Relaxed crystal structures

YSc2Pd3 (P4/mmm), relaxed in r2SCAN:
{"group": "P4/mmm", "cell": {"a": 3.345, "c": 10.199}, "sites": [["Y", "1a", 0, 0, 0], ["Sc", "2g", 0, 0, 0.3399], ["Pd", "1d", 0.5, 0.5, 0.5], ["Pd", "2h", 0.5, 0.5, 0.1905]]}

Sc2Mg3Os (P4/mmm), relaxed in r2SCAN:
{"group": "P4/mmm", "cell": {"a": 3.234, "c": 12.028}, "sites": [["Sc", "2g", 0, 0, 0.3728], ["Mg", "1a", 0, 0, 0], ["Mg", "2h", 0.5, 0.5, 0.1745], ["Os", "1d", 0.5, 0.5, 0.5]]}

Sc2TiPt3 (Immm), relaxed in revTPSS:
{"group": "Immm", "cell": {"a": 3.277, "b": 4.311, "c": 14.715}, "sites": [["Sc", "4i", 0, 0, 0.3244], ["Ti", "2b", 0, 0.5, 0.5], ["Pt", "2d", 0.5, 0, 0.5], ["Pt", "4i", 0, 0, 0.1364]]}

Sc2TiPt3 (P4/mmm), relaxed in revTPSS:
{"group": "P4/mmm", "cell": {"a": 3.192, "c": 9.934}, "sites": [["Ti", "1a", 0, 0, 0], ["Sc", "2g", 0, 0, 0.3293], ["Pt", "1d", 0.5, 0.5, 0.5], ["Pt", "2h", 0.5, 0.5, 0.1478]]}
